Relaxed surfaces of ZnGa2GeN4 (I-42m)

Miller indices refer to the conventional cell with roughly a = 4.6 Å, c = 9.0 Å. A slab's termination, or an adsorbate's site, needn't be the most stable one. Unless it was free, the lattice is the bulk crystal's, which may come from another functional.

A (103) slab (20 Ga, 10 Ge, 40 N and 10 Zn atoms), relaxed in r2SCAN with the first 30 atoms held:
80
Lattice="8.4172 0 0 2.433 8.7177 0 0 0 26.3121" pbc="T T F"
N 7.12 1.458 10.952
N 8.336 5.817 10.952
Ga 8.878 2.221 11.3
Ga 10.094 6.579 11.3
N 1.732 0.77 11.566
N 2.949 5.128 11.566
Ge 3.453 1.386 11.919
Ge 4.669 5.744 11.919
N 5.822 4.327 12.272
N 7.039 8.685 12.272
Ga 6.445 0.55 12.537
Ga 7.661 4.909 12.537
N 8.771 3.347 12.886
N 9.987 7.705 12.886
Zn 2.236 4.074 13.156
Zn 3.453 8.433 13.156
N 3.47 2.477 13.426
N 4.687 6.836 13.426
Ga 5.228 3.239 13.775
Ga 6.445 7.598 13.775
N 6.5 1.788 14.04
N 7.717 6.147 14.04
Ge 8.221 2.404 14.393
Ge 9.437 6.763 14.393
N 0.956 0.986 14.746
N 2.173 5.345 14.746
Ga 2.795 1.569 15.012
Ga 4.012 5.928 15.012
N 3.905 0.006 15.36
N 5.121 4.365 15.36
Ge 4.438 7.713 7.262
N 5.91 6.668 7.36
N 4.337 3.067 7.722
N 7.485 1.434 7.889
Ga 6.241 2.835 7.901
N 8.944 5.742 7.945
Ga 7.652 7.079 7.86
Zn 2.382 6.237 8.088
Zn 0.889 1.912 8.322
N 2.275 0.496 8.408
N 3.864 4.343 8.452
Ga 3.984 1.368 8.779
Ga 5.358 5.493 8.827
N 7.728 8.582 9.032
N 6.691 4.174 9.162
Ge 7.064 0.402 9.366
Ge 8.417 4.752 9.4
N 2.261 7.664 9.731
N 1.106 3.294 9.763
Ga 2.946 3.849 10.077
Ga 4.086 8.256 10.08
N 5.197 6.692 10.395
N 4.026 2.312 10.477
Zn 5.908 3.058 10.722
Zn 7.091 7.431 10.685
Zn 5.796 0.754 15.632
Zn 7 5.088 15.585
N 8.235 3.484 15.836
N 9.446 7.843 15.922
Ga 2.773 8.619 16.222
Ga 1.538 4.252 16.26
N 2.87 2.842 16.562
N 4.021 7.164 16.559
Ge 5.757 7.82 16.911
Ge 4.599 3.483 16.951
N 6.911 6.43 17.142
N 5.833 2.091 17.29
Ga 7.725 2.672 17.526
Ga 8.74 6.856 17.504
N 0.312 1.038 17.886
N 9.369 5.093 17.895
Zn 2.198 1.589 17.952
Zn 3.489 6.07 18.261
N 3.444 0.202 18.377
Ga 5.221 0.708 18.447
N 4.727 4.59 18.429
Ga 6.548 5.085 18.423
N 8.286 4.274 18.591
N 8.91 8.159 18.956
Ge 10.704 8.312 19.04

A (103) slab (20 Ga, 10 Ge, 40 N and 10 Zn atoms), relaxed in r2SCAN:
80
Lattice="4.5254 0 0 0 16.2148 0 0 0 26.3121" pbc="T T F"
Ge 0.308 2.218 7.081
N 1.024 3.884 7.343
Ga 0.255 5.498 7.847
N 2.606 11.347 7.791
N 1.242 7.067 7.918
Ga 2.29 13.256 7.928
N 3.251 14.877 7.881
Zn 2.341 0.365 8.173
Zn 0.457 8.784 8.246
N 3.428 2.07 8.379
N 1.462 10.574 8.542
Ga 2.32 3.619 8.756
Ga 4.36 11.616 8.913
N 3.337 5.259 9.07
N 0.842 13.266 9.14
Ge 4.389 14.805 9.333
Ge 2.335 6.816 9.375
N 0.973 0.095 9.663
N 3.424 8.324 9.72
Ga 4.509 1.736 10.014
Ga 2.303 9.877 10.167
N 1.211 3.225 10.369
N 3.448 11.333 10.586
Zn 0.043 4.862 10.692
Zn 2.191 12.937 10.744
N 1.273 6.492 10.932
N 3.403 14.563 10.922
Ga 2.207 16.053 11.201
Ga 0.029 7.949 11.297
N 3.296 1.448 11.506
N 1.063 9.554 11.631
Ge 2.266 2.954 11.89
Ge 4.524 11.041 12.033
N 3.343 4.444 12.257
N 1.033 12.55 12.327
Ga 2.283 6.064 12.531
Ga 4.491 14.17 12.483
N 1.174 15.675 12.789
N 3.487 7.55 12.892
Zn 4.522 1.077 13.091
Zn 2.259 9.148 13.221
N 1.224 2.675 13.42
N 3.437 10.765 13.523
Ga 0.02 4.161 13.781
Ga 2.228 12.269 13.829
N 3.295 13.89 13.985
N 1.08 5.781 14.055
Ge 2.261 15.399 14.279
Ge 0.003 7.271 14.422
N 3.326 0.671 14.681
N 1.034 8.777 14.806
Ga 2.292 2.276 15.015
Ga 4.469 10.387 15.111
N 3.535 3.733 15.381
N 1.14 11.876 15.39
Zn 2.306 5.363 15.62
Zn 4.453 13.502 15.568
N 1.186 15.107 15.726
N 3.474 7 15.943
Ga 0.04 0.348 16.145
Ga 2.246 8.489 16.298
N 1.161 1.901 16.592
N 3.235 10.13 16.65
Ge 0.072 3.409 16.937
Ge 2.127 11.634 16.979
N 1.074 4.966 17.242
N 3.105 13.173 17.172
Ga 2.097 14.824 17.399
Ga 0.057 6.606 17.557
N 3.725 15.865 17.771
N 1.165 8.155 17.933
Zn 2.72 1.441 18.066
Zn 0.079 9.86 18.139
N 3.505 3.158 18.394
N 0.989 11.562 18.432
Ga 0.027 13.184 18.384
Ga 2.517 4.727 18.465
N 0.343 15.093 18.521
N 3.286 6.341 18.969
Ge 2.571 8.007 19.231

A (103) slab (10 Ga, 5 Ge, 20 N and 5 Zn atoms), relaxed in r2SCAN with the first 14 atoms held:
40
Lattice="4.5254 0 0 -2.2627 8.1074 0 0 0 25.9591" pbc="T T F"
N 1.207 6.466 10.952
Ga 0 7.954 11.3
N 3.318 1.462 11.566
Ge 2.263 2.953 11.919
N -1.207 4.445 12.272
Ga 2.263 6.06 12.537
N -1.056 7.548 12.886
Zn 0 1.059 13.156
N 1.207 2.677 13.426
Ga 0 4.165 13.775
N 1.056 5.78 14.04
Ge 0 7.272 14.393
N 3.318 0.656 14.746
Ga 2.263 2.271 15.012
Ge 0.332 2.174 7.143
N 1.036 3.846 7.344
Ga 0.209 5.424 7.85
N 1.158 7.002 7.934
Zn 2.367 0.469 8.276
N 3.466 2.116 8.451
Ga 2.308 3.616 8.788
N -1.228 5.244 9.091
Ge 2.24 6.763 9.393
N 1.046 0.141 9.776
Ga 0.003 1.753 10.08
N 1.213 3.237 10.406
Zn 0.006 4.852 10.707
N 3.471 3.74 15.363
Zn 2.237 5.367 15.605
N -1.073 6.995 15.829
Ga 0.02 0.346 16.241
N 1.084 1.953 16.631
Ge -0.045 3.476 16.955
N 0.89 5.038 17.193
Ga -0.136 6.702 17.495
N 1.475 7.749 17.868
Zn 2.575 1.616 18.103
N 3.34 3.383 18.411
Ga 2.343 5.011 18.4
N -1.904 6.942 18.606

A (110) slab (12 Ga, 6 Ge, 24 N and 6 Zn atoms), relaxed in r2SCAN with the first 16 atoms held:
48
Lattice="5.4673 0 0 -1.7215 5.1892 0 0 0 31.6466" pbc="T T F"
N 0.972 3.245 13.37
Ga 2.734 0 13.477
Ga -0.861 2.595 13.477
N 4.566 0.65 13.584
Ge 0 0 15.077
N 1.775 0.56 15.077
Zn 1.873 2.595 15.077
N 3.773 3.328 15.077
N 4.566 0.65 16.57
Ga 2.734 0 16.677
Ga -0.861 2.595 16.677
N 0.972 3.245 16.784
Zn 0 0 18.277
N 1.9 0.734 18.277
Ge 1.873 2.595 18.277
N 3.648 3.155 18.277
N 0.967 3.248 6.87
N 4.565 0.651 7.182
Ga -0.646 2.503 7.274
Ga 1.166 5.014 7.274
Zn 1.878 2.591 8.58
N 1.779 0.582 8.671
N 3.753 3.317 8.671
Ge -1.707 5.179 8.655
N 4.581 0.64 10.179
Ga 2.742 0.002 10.292
Ga 4.607 2.586 10.292
N 0.972 3.245 10.364
N 1.897 0.733 11.878
Ge 1.868 2.598 11.865
N 3.647 3.158 11.878
Zn -1.72 5.188 11.88
N 0.97 3.246 19.777
Ga 2.733 0.003 19.88
Ga 4.603 2.595 19.88
N 4.567 0.65 19.975
N 1.781 0.563 21.48
Zn 1.881 2.589 21.454
N 3.772 3.322 21.48
Ge -1.719 5.188 21.469
N 4.562 0.653 22.97
Ga -0.855 2.581 23.115
Ga 1.027 5.188 23.115
N 0.947 3.263 23.21
Ge 2.064 2.457 24.432
Zn -1.557 5.071 24.521
N 1.875 0.72 24.683
N 3.653 3.183 24.683

A (102) slab (22 Ga, 11 Ge, 44 N and 11 Zn atoms), relaxed in r2SCAN with the first 28 atoms held:
88
Lattice="4.5254 0 0 0 12.6698 0 0 0 29.8837" pbc="T T F"
N 3.318 9.352 11.83
N 3.47 12.516 11.826
N 1.207 7.844 13.308
N 1.056 11.007 13.304
N 1.056 1.401 13.413
Ga 0 3.037 13.358
N 1.207 4.564 13.409
Zn 0 6.204 13.358
Ga 0 9.372 13.358
Ge 0 12.539 13.358
Ga 2.263 1.42 14.942
N 3.318 3.056 14.887
Ge 2.263 4.588 14.942
Ga 2.263 7.755 14.942
Zn 2.263 10.923 14.942
N 3.47 12.562 14.891
N 3.318 6.12 14.997
N 3.47 9.283 14.993
Zn 0 2.971 16.525
N 1.207 4.611 16.474
Ga 0 6.139 16.525
N 1.056 7.775 16.47
Ge 0 9.306 16.525
Ga 0 12.474 16.525
N 1.207 1.332 16.576
N 1.056 10.838 16.58
N 3.47 9.33 18.058
N 3.318 12.493 18.054
N 1.217 1.628 6.925
N 1.015 4.791 6.896
Zn 0.236 0.017 7.144
N 1.063 7.841 7.075
N 1.189 11.005 7.066
Ga 0.235 3.127 7.203
Ge 0.201 6.29 7.282
Ga 0.2 9.488 7.289
Ga 2.261 1.533 8.514
Ge 2.259 11.071 8.549
N 3.45 3.086 8.646
Zn 2.274 4.688 8.559
N 3.431 6.339 8.582
Ga 2.287 7.888 8.609
N 3.307 9.506 8.554
N 3.333 12.58 8.621
N 1.067 1.564 10.141
N 1.22 11.074 10.14
Ge 4.52 3.079 10.195
N 1.055 4.627 10.234
Ga 0.004 6.254 10.244
N 1.199 7.793 10.239
Zn 0.01 9.459 10.225
Ga 0.001 12.604 10.179
N 3.463 3.12 11.73
N 3.309 6.282 11.734
Zn 2.257 1.477 11.764
Ga 2.256 4.638 11.77
Ge 2.26 7.824 11.777
Ga 2.26 10.998 11.769
Ge 2.26 1.352 18.107
N 3.309 2.893 18.15
Ga 2.256 4.538 18.113
Zn 2.257 7.699 18.12
Ga 2.26 10.848 18.114
N 3.463 6.055 18.154
N 1.199 1.382 19.645
Ga 0.004 2.921 19.639
N 1.055 4.549 19.65
Ge 4.52 6.096 19.688
N 1.067 7.612 19.743
Ga 0.001 9.241 19.705
N 1.22 10.771 19.743
Zn 0.01 12.387 19.658
N 3.45 6.09 21.237
Ga 2.287 1.288 21.275
N 3.431 2.837 21.302
Zn 2.274 4.488 21.325
N 3.333 9.265 21.263
Ge 2.259 10.774 21.335
N 3.307 12.339 21.329
Ga 2.261 7.642 21.369
Ge 0.201 2.885 22.602
Ga 0.2 12.358 22.595
Ga 0.235 6.049 22.681
Zn 0.236 9.159 22.739
N 1.063 1.335 22.809
N 1.189 10.84 22.818
N 1.015 4.385 22.988
N 1.217 7.547 22.959
